Relaxed structures: Fddd TiSi2(111) on Pnma GeSe(100)

3 cells of TiSi2(111) on 4 of GeSe(100), with [2-1-1] along [010]; the film is strained by +3.5% and −0.9% in the plane and −0.3% along its normal. The learned potential PET-MAD placed the film on the substrate, for up to three pairs of terminations. DFT then relaxed up to 6 Å on each side of the interface, with the rest of the substrate held and the rest of the film rigid, and the same atoms of each slab alone.

The interface (40 Ge, 40 Se, 48 Si and 24 Ti atoms), relaxed in r2SCAN+rVV10:
152
Lattice="-7.5709 0 0 -3.7854 -9.1422 0 0 0 53.76" pbc="T T F"
Ge -8.523 -6.323 6.606
Ge -4.737 -6.323 6.606
Ge -4.737 -1.752 6.606
Ge -0.952 -1.752 6.606
Se -6.628 -4.606 6.818
Se -2.842 -4.606 6.818
Se -6.628 -0.035 6.818
Se -2.842 -0.035 6.818
Se -8.519 -6.88 9.079
Se -4.734 -6.88 9.079
Se -8.519 -2.309 9.079
Se -4.734 -2.309 9.079
Ge -10.412 -8.59 9.294
Ge -6.627 -8.59 9.294
Ge -6.627 -4.019 9.294
Ge -2.841 -4.019 9.294
Ge -8.517 -5.103 12.122
Ge -4.732 -5.103 12.122
Ge -4.732 -0.531 12.122
Ge -0.946 -0.531 12.122
Se -6.624 -6.805 12.39
Se -2.839 -6.805 12.39
Se -6.624 -2.234 12.39
Se -2.839 -2.234 12.39
Se -8.517 -9.091 14.618
Se -4.732 -9.091 14.618
Se -8.517 -4.519 14.618
Se -4.732 -4.519 14.618
Ge -10.41 -7.388 14.886
Ge -6.625 -7.388 14.886
Ge -6.624 -2.817 14.886
Ge -2.839 -2.817 14.886
Ge -8.517 -6.325 17.574
Ge -4.732 -6.325 17.574
Ge -4.732 -1.754 17.574
Ge -0.946 -1.754 17.574
Se -6.625 -4.623 17.842
Se -2.839 -4.623 17.842
Se -6.624 -0.052 17.842
Se -2.839 -0.052 17.842
Se -8.517 -6.908 20.07
Se -4.732 -6.908 20.07
Se -8.517 -2.337 20.07
Se -4.732 -2.337 20.07
Ge -10.41 -8.611 20.338
Ge -6.625 -8.611 20.338
Ge -6.625 -4.04 20.338
Ge -2.839 -4.04 20.338
Ge -8.517 -5.103 23.026
Ge -4.732 -5.103 23.026
Ge -4.732 -0.531 23.026
Ge -0.946 -0.531 23.026
Se -6.624 -6.805 23.294
Se -2.839 -6.805 23.294
Se -6.624 -2.234 23.294
Se -2.839 -2.234 23.294
Se -8.517 -9.091 25.522
Se -4.732 -9.091 25.522
Se -8.517 -4.519 25.522
Se -4.732 -4.519 25.522
Ge -10.41 -7.388 25.79
Ge -6.625 -7.388 25.79
Ge -6.624 -2.817 25.79
Ge -2.839 -2.817 25.79
Ge -8.485 -6.325 28.419
Ge -4.723 -6.338 28.359
Ge -0.853 -1.684 28.532
Ge -4.77 -1.563 28.46
Se -6.565 -4.595 28.598
Se -2.846 -4.662 28.685
Se -2.807 -0.024 28.986
Se -6.619 -0.072 29.105
Se -4.719 -6.83 30.914
Se -8.494 -6.633 30.925
Se -4.679 -2.531 30.925
Se -8.461 -2.638 30.992
Ge -6.677 -4.588 31.139
Ge -2.879 -4.283 31.241
Ge -6.687 -8.246 31.373
Ge -10.547 -9.013 32.728
Si -4.91 -1.346 32.972
Si -5.455 -6.622 33.415
Si -1.696 -3.455 33.546
Si -5.652 -4.269 34
Ti -7.192 -8.435 34.105
Si -9.442 -7.255 34.196
Si -1.799 -1.154 34.168
Ti -3.337 -5.223 34.354
Ti -7.087 -2.219 34.35
Ti -4.134 -8.314 35.146
Ti -7.9 -5.258 35.157
Ti -4.083 -2.342 35.169
Si -5.598 -0.277 35.531
Si -5.563 -6.216 35.754
Si -1.782 -3.263 35.852
Si -10.144 -6.31 36.525
Si -6.342 -3.283 36.517
Si -2.612 -0.206 36.453
Si -7.902 -7.359 36.741
Si -7.908 -1.254 36.747
Si -4.122 -4.346 36.796
Si -4.88 -7.466 37.731
Si -4.883 -1.345 37.699
Si -8.659 -4.412 37.796
Ti -10.114 -8.414 37.998
Ti -6.333 -5.362 38.034
Ti -2.542 -2.275 38.041
Ti -7.12 -8.472 38.968
Ti -3.334 -5.424 38.968
Ti -7.12 -2.377 38.968
Si -8.572 -6.394 39.279
Si -4.787 -3.347 39.279
Si -1.001 -0.299 39.279
Si -5.556 -6.422 40.213
Si -1.77 -3.375 40.213
Si -5.556 -0.327 40.213
Si -3.336 -7.507 40.478
Si -7.122 -4.46 40.478
Si -3.336 -1.413 40.478
Si -7.892 -7.535 41.41
Si -4.107 -4.487 41.41
Si -7.892 -1.44 41.41
Ti -5.561 -8.505 41.725
Ti -9.346 -5.458 41.725
Ti -5.561 -2.41 41.725
Ti -10.12 -8.573 42.642
Ti -6.335 -5.526 42.642
Ti -2.549 -2.478 42.642
Si -4.007 -6.443 42.943
Si -7.792 -3.396 42.943
Si -4.007 -0.349 42.943
Si -8.54 -6.536 43.929
Si -4.755 -3.489 43.929
Si -0.969 -0.441 43.929
Si -6.306 -7.614 44.181
Si -2.52 -4.567 44.181
Si -6.306 -1.519 44.181
Si -3.311 -7.666 44.905
Si -7.097 -4.618 44.905
Si -3.311 -1.571 44.905
Ti -8.518 -8.617 45.537
Ti -4.733 -5.569 45.537
Ti -8.518 -2.522 45.537
Ti -5.495 -8.707 46.338
Ti -9.28 -5.659 46.338
Ti -5.495 -2.612 46.338
Si -6.986 -6.746 46.657
Si -3.201 -3.699 46.657
Si -6.986 -0.651 46.657
Si -3.327 -7.451 47.226
Si -7.112 -4.404 47.226
Si -3.327 -1.356 47.226

The strained slab of Fddd TiSi2(111) alone (48 Si and 24 Ti atoms), relaxed in r2SCAN+rVV10:
72
Lattice="-7.5709 0 0 -3.7854 -9.1422 0 0 0 26.88" pbc="T T F"
Si -5.576 -6.469 6.508
Si -1.791 -3.422 6.508
Si -5.576 -0.374 6.508
Si -9.471 -7.184 7.116
Si -5.685 -4.137 7.116
Si -1.9 -1.089 7.116
Ti -7.169 -8.264 7.427
Ti -3.383 -5.216 7.427
Ti -7.169 -2.169 7.427
Ti -4.122 -8.369 8.221
Ti -7.907 -5.321 8.221
Ti -4.122 -2.274 8.221
Si -5.58 -6.311 8.838
Si -1.795 -3.263 8.838
Si -5.58 -0.216 8.838
Si -10.146 -6.337 9.573
Si -6.36 -3.29 9.573
Si -2.575 -0.242 9.573
Si -7.914 -7.383 9.852
Si -4.129 -4.336 9.852
Si -7.914 -1.289 9.852
Si -4.873 -7.463 10.84
Si -8.659 -4.415 10.84
Si -4.873 -1.368 10.84
Ti -10.11 -8.398 11.113
Ti -6.325 -5.351 11.113
Ti -2.539 -2.304 11.113
Ti -7.127 -8.482 12.061
Ti -3.342 -5.434 12.061
Ti -7.127 -2.387 12.061
Si -8.579 -6.404 12.372
Si -4.794 -3.357 12.372
Si -1.008 -0.309 12.372
Si -5.563 -6.432 13.306
Si -1.778 -3.385 13.306
Si -5.563 -0.337 13.306
Si -3.343 -7.517 13.571
Si -7.129 -4.47 13.571
Si -3.344 -1.423 13.571
Si -7.899 -7.545 14.503
Si -4.114 -4.497 14.503
Si -7.899 -1.45 14.503
Ti -5.568 -8.515 14.818
Ti -9.353 -5.468 14.818
Ti -5.568 -2.42 14.818
Ti -10.128 -8.583 15.735
Ti -6.342 -5.536 15.735
Ti -2.557 -2.488 15.735
Si -4.014 -6.453 16.036
Si -7.8 -3.406 16.036
Si -4.014 -0.359 16.036
Si -8.548 -6.546 17.022
Si -4.762 -3.498 17.022
Si -0.977 -0.451 17.022
Si -6.313 -7.624 17.274
Si -2.527 -4.577 17.274
Si -6.313 -1.529 17.274
Si -3.318 -7.676 17.998
Si -7.104 -4.628 17.998
Si -3.319 -1.581 17.998
Ti -8.525 -8.627 18.63
Ti -4.74 -5.579 18.63
Ti -8.525 -2.532 18.63
Ti -5.502 -8.716 19.431
Ti -9.287 -5.669 19.431
Ti -5.502 -2.622 19.431
Si -6.994 -6.756 19.75
Si -3.208 -3.708 19.75
Si -6.994 -0.661 19.75
Si -3.334 -7.461 20.319
Si -7.12 -4.413 20.319
Si -3.334 -1.366 20.319
